Relaxed structures from a DFT study of CoCp2 adsorbed on dried amorphous SiO2, with strained, exposed Si and 1.4 free OH per nm²

They can include metastable forms and reference structures, such as a clean host or a free molecule. Learned potentials proposed many of the starting structures, and made any amorphous part.

A slab (C10CoH18O58Si29, net moment 1 μB), relaxed in r2SCAN+rVV10 with the first 34 atoms held:
116
Lattice="12.0481 0 0 -0.1842 12.0409 0 0 0 31" pbc="T T F"
H 6.495 8.504 5
H 1.397 2.37 5.221
H 5.891 4.253 5.189
H 11.44 11.547 5.236
O 0.269 11.591 5.618
O 0.771 2.226 5.933
O 8.161 3.645 6.092
H 10.633 4.226 6.212
Si 6.606 3.958 6.436
Si 6.571 8.685 6.449
Si 0.771 0.764 6.654
O 7.192 10.182 6.744
H 2.94 4.14 6.884
Si 9.444 3.98 7.027
O 5.941 2.668 7.147
O 7.549 7.546 7.092
O 5.076 8.57 7.086
O 2.237 0.405 7.21
O 6.488 5.182 7.481
O 9.145 0.083 7.704
O 11.695 0.874 7.784
O 9.067 5.368 7.81
O 3.884 10.753 7.875
O 9.703 2.679 7.951
Si 7.654 6.183 7.968
Si 7.948 10.878 8
Si 3.326 0.06 8.346
Si 10.2 1.178 8.301
Si 4.285 9.267 8.312
O 8.806 9.659 8.647
O 2.967 8.441 8.835
O 6.863 11.426 9.101
O 5.329 9.28 9.562
O 2.308 11.819 9.685
Si 2.994 4.281 8.364
O 3.07 5.875 8.537
Si 5.358 2.496 8.632
O 4.486 1.14 8.658
O 4.356 3.692 9.015
O 1.768 3.616 9.219
O 7.366 6.425 9.541
O 6.666 2.615 9.567
Si 2.872 7.039 9.609
O 10.411 1.044 9.88
Si 9.172 9.511 10.239
O 1.423 6.795 10.3
O 10.665 10.039 10.529
O 9.193 3.199 10.695
O 4.112 7.122 10.666
Si 7.123 11.61 10.691
Si 7.713 2.537 10.775
Si 1.363 3.287 10.768
O 9.026 7.99 10.769
O 11.814 3.091 10.868
O 8.072 0.965 10.965
Si 10.47 2.203 11.012
Si 7.731 7.037 10.987
Si 5.048 8.43 10.955
O 8.081 10.377 11.075
Si 2.04 0.274 11.164
O 2.102 1.912 11.259
O 6.467 7.917 11.529
O 0.336 11.857 11.465
O 1.754 4.597 11.693
O 5.86 11.779 11.701
Si 1.202 6.141 11.77
Si 11.347 10.664 11.868
O 4.287 9.366 12.024
O 7.003 3.114 12.083
O 8.04 5.916 12.105
O 11.722 6.12 12.333
O 2.832 11.633 12.278
O 10.398 1.473 12.428
O 0.27 9.487 12.464
O 1.95 7.246 12.732
O 10.169 11.128 12.874
Si 3.618 10.428 13.04
Si 6.314 0.029 13.323
Si 9.447 0.481 13.424
Si 1.2 8.549 13.392
O 7.729 11.687 13.531
Si 7.385 2.739 13.618
Si 8.175 5.739 13.722
O 6.182 1.584 13.892
Si 11.348 6.364 13.916
O 2.453 9.549 13.886
O 4.858 11.14 13.905
O 8.717 1.942 13.994
H 0.443 0.18 14.111
O 9.739 6.149 14.08
O 7.661 4.256 14.228
H 7.117 7.651 14.164
O 0.055 7.786 14.354
O 7.202 6.764 14.519
C 11.86 0.66 14.842
H 11.604 4.386 14.828
O 0.005 5.235 14.865
C 10.481 0.235 15.186
H 0.96 2.514 15.281
H 10.102 11.208 15.295
C 0.082 1.906 15.448
C 10.15 1.122 16.314
H 1.83 10.656 16.272
C 11.068 2.189 16.366
Co 12.002 0.427 16.832
H 9.252 1.046 16.908
H 11.007 3.053 17.011
C 1.275 11.101 17.085
H 11.608 9.699 17.345
H 2.666 0.891 17.56
C 0.082 10.589 17.66
C 1.813 0.268 17.781
C 11.697 11.523 18.642
C 0.818 0.524 18.742
H 10.798 11.448 19.234
H 0.768 1.379 19.398

A slab (C10CoH18O58Si29, net moment 1 μB), relaxed in r2SCAN+rVV10 with the first 34 atoms held:
116
Lattice="12.0481 0 0 -0.1842 12.0409 0 0 0 31" pbc="T T F"
H 6.495 8.504 5
H 1.397 2.37 5.221
H 5.891 4.253 5.189
H 11.44 11.547 5.236
O 0.269 11.591 5.618
O 0.771 2.226 5.933
O 8.161 3.645 6.092
H 10.633 4.226 6.212
Si 6.606 3.958 6.436
Si 6.571 8.685 6.449
Si 0.771 0.764 6.654
O 7.192 10.182 6.744
H 2.94 4.14 6.884
Si 9.444 3.98 7.027
O 5.941 2.668 7.147
O 7.549 7.546 7.092
O 5.076 8.57 7.086
O 2.237 0.405 7.21
O 6.488 5.182 7.481
O 9.145 0.083 7.704
O 11.695 0.874 7.784
O 9.067 5.368 7.81
O 3.884 10.753 7.875
O 9.703 2.679 7.951
Si 7.654 6.183 7.968
Si 7.948 10.878 8
Si 3.326 0.06 8.346
Si 10.2 1.178 8.301
Si 4.285 9.267 8.312
O 8.806 9.659 8.647
O 2.967 8.441 8.835
O 6.863 11.426 9.101
O 5.329 9.28 9.562
O 2.308 11.819 9.685
Si 2.993 4.279 8.364
O 3.068 5.873 8.537
Si 5.358 2.495 8.631
O 4.487 1.14 8.656
O 4.355 3.69 9.016
O 1.763 3.618 9.218
O 7.373 6.424 9.544
O 6.671 2.614 9.56
Si 2.866 7.039 9.606
O 10.409 1.045 9.883
Si 9.167 9.515 10.241
O 1.417 6.798 10.296
O 10.66 10.046 10.524
O 9.198 3.194 10.704
O 4.103 7.121 10.667
Si 7.114 11.611 10.691
Si 7.715 2.536 10.771
Si 1.365 3.286 10.769
O 9.022 7.995 10.775
O 11.817 3.082 10.882
O 8.07 0.964 10.967
Si 10.472 2.194 11.026
Si 7.734 7.035 10.993
Si 5.044 8.427 10.953
O 8.067 10.374 11.074
Si 2.04 0.279 11.161
O 2.114 1.916 11.253
O 0.331 11.872 11.447
O 6.452 7.891 11.534
O 1.756 4.601 11.688
O 5.832 11.794 11.676
Si 1.199 6.142 11.765
Si 11.35 10.681 11.856
O 4.289 9.36 12.028
O 6.995 3.119 12.071
O 8.051 5.911 12.111
O 11.72 6.113 12.332
O 2.827 11.628 12.268
O 10.393 1.474 12.45
O 0.266 9.498 12.454
O 1.939 7.249 12.73
O 10.165 11.14 12.854
Si 3.608 10.427 13.035
Si 6.285 0.04 13.299
Si 9.413 0.468 13.414
Si 1.194 8.56 13.382
O 7.696 11.695 13.485
Si 7.371 2.743 13.607
Si 8.216 5.739 13.724
O 6.162 1.593 13.877
Si 11.377 6.353 13.921
O 2.451 9.544 13.879
O 4.846 11.145 13.895
O 8.7 1.944 13.99
O 9.779 6.085 14.113
H 6.534 7.134 14.144
O 7.64 4.267 14.216
O 0.038 7.806 14.346
O 7.383 6.889 14.519
H 11.846 4.375 14.797
O 0.111 5.279 14.866
H 11.274 0.289 14.989
H 10.038 9.85 14.977
C 10.236 0.067 15.248
C 9.685 10.701 15.538
C 9.625 0.798 16.373
C 8.64 10.687 16.484
H 9.757 1.852 16.561
H 8.075 9.816 16.783
H 1.129 11.545 16.958
C 8.49 12.01 17.002
H 0.038 9.096 17.162
Co 10.386 11.303 17.325
C 0.384 11.242 17.678
H 7.978 0.272 17.769
C 11.85 9.95 17.781
C 11.957 0.04 18.616
H 0.088 1.094 18.761
C 10.897 9.969 18.858
H 10.287 9.136 19.171
C 10.848 11.278 19.369
H 10.197 11.635 20.153

A slab (C10CoH18O58Si29, net moment 1 μB), relaxed in r2SCAN+rVV10 with the first 34 atoms held:
116
Lattice="12.0481 0 0 -0.1842 12.0409 0 0 0 31" pbc="T T F"
H 6.495 8.504 5
H 1.397 2.37 5.221
H 5.891 4.253 5.189
H 11.44 11.547 5.236
O 0.269 11.591 5.618
O 0.771 2.226 5.933
O 8.161 3.645 6.092
H 10.633 4.226 6.212
Si 6.606 3.958 6.436
Si 6.571 8.685 6.449
Si 0.771 0.764 6.654
O 7.192 10.182 6.744
H 2.94 4.14 6.884
Si 9.444 3.98 7.027
O 5.941 2.668 7.147
O 7.549 7.546 7.092
O 5.076 8.57 7.086
O 2.237 0.405 7.21
O 6.488 5.182 7.481
O 9.145 0.083 7.704
O 11.695 0.874 7.784
O 9.067 5.368 7.81
O 3.884 10.753 7.875
O 9.703 2.679 7.951
Si 7.654 6.183 7.968
Si 7.948 10.878 8
Si 3.326 0.06 8.346
Si 10.2 1.178 8.301
Si 4.285 9.267 8.312
O 8.806 9.659 8.647
O 2.967 8.441 8.835
O 6.863 11.426 9.101
O 5.329 9.28 9.562
O 2.308 11.819 9.685
Si 2.979 4.3 8.354
O 3.088 5.891 8.519
O 4.488 1.139 8.649
Si 5.339 2.505 8.634
O 4.329 3.692 9.006
O 1.736 3.665 9.203
O 6.59 2.647 9.649
O 7.396 6.404 9.554
Si 2.869 7.041 9.604
O 10.462 1.078 9.87
O 1.412 6.787 10.27
Si 9.111 9.53 10.275
O 9.169 3.25 10.535
O 4.099 7.127 10.671
O 10.528 10.171 10.716
Si 7.069 11.626 10.682
Si 7.734 2.522 10.758
Si 1.376 3.327 10.762
O 9.016 8.001 10.786
O 8.114 0.942 10.86
Si 10.456 2.303 10.916
O 11.816 3.155 10.888
Si 7.743 7.009 11.013
Si 5.051 8.426 10.96
O 7.957 10.343 11.085
Si 2.034 0.301 11.161
O 2.111 1.939 11.197
O 6.458 7.871 11.528
O 0.311 11.927 11.48
O 5.792 11.929 11.644
O 1.786 4.626 11.686
Si 1.206 6.165 11.759
O 4.321 9.393 12.021
Si 11.342 10.77 11.993
O 8.084 5.903 12.149
O 7.226 2.979 12.195
O 2.829 11.635 12.245
O 10.202 1.606 12.333
O 11.738 6.113 12.335
O 0.23 9.572 12.55
O 1.936 7.31 12.68
Si 3.605 10.443 13.03
O 10.252 11.334 13.125
Si 9.326 0.525 13.223
Si 6.255 0.083 13.279
O 7.691 11.715 13.32
Si 1.196 8.584 13.409
H 0.24 2.082 13.518
Si 7.535 2.649 13.757
Si 8.272 5.684 13.767
Si 11.425 6.341 13.941
O 2.469 9.554 13.868
O 4.858 11.171 13.868
O 6.255 1.58 13.989
O 9.822 6.103 14.119
C 0.987 1.779 14.235
O 8.819 1.742 14.25
O 7.852 4.167 14.287
O 0.071 7.798 14.347
H 7.235 7.565 14.395
H 2.218 3.607 14.55
O 7.258 6.629 14.599
H 0.198 11.706 14.702
C 2.014 2.573 14.782
C 1.058 0.49 14.872
O 0.199 5.294 14.856
H 11.978 4.377 14.984
C 2.2 0.461 15.721
C 2.738 1.768 15.73
H 10.309 3.432 16.131
Co 0.736 1.91 16.308
H 3.576 2.105 16.319
H 2.331 11.673 16.335
H 10.233 0.832 16.772
C 10.985 2.937 16.813
C 10.949 1.546 17.15
H 0.389 4.516 17.404
C 0.044 3.497 17.484
C 11.947 1.285 18.14
C 0.639 2.472 18.305
H 0.102 0.331 18.6
H 1.504 2.604 18.937
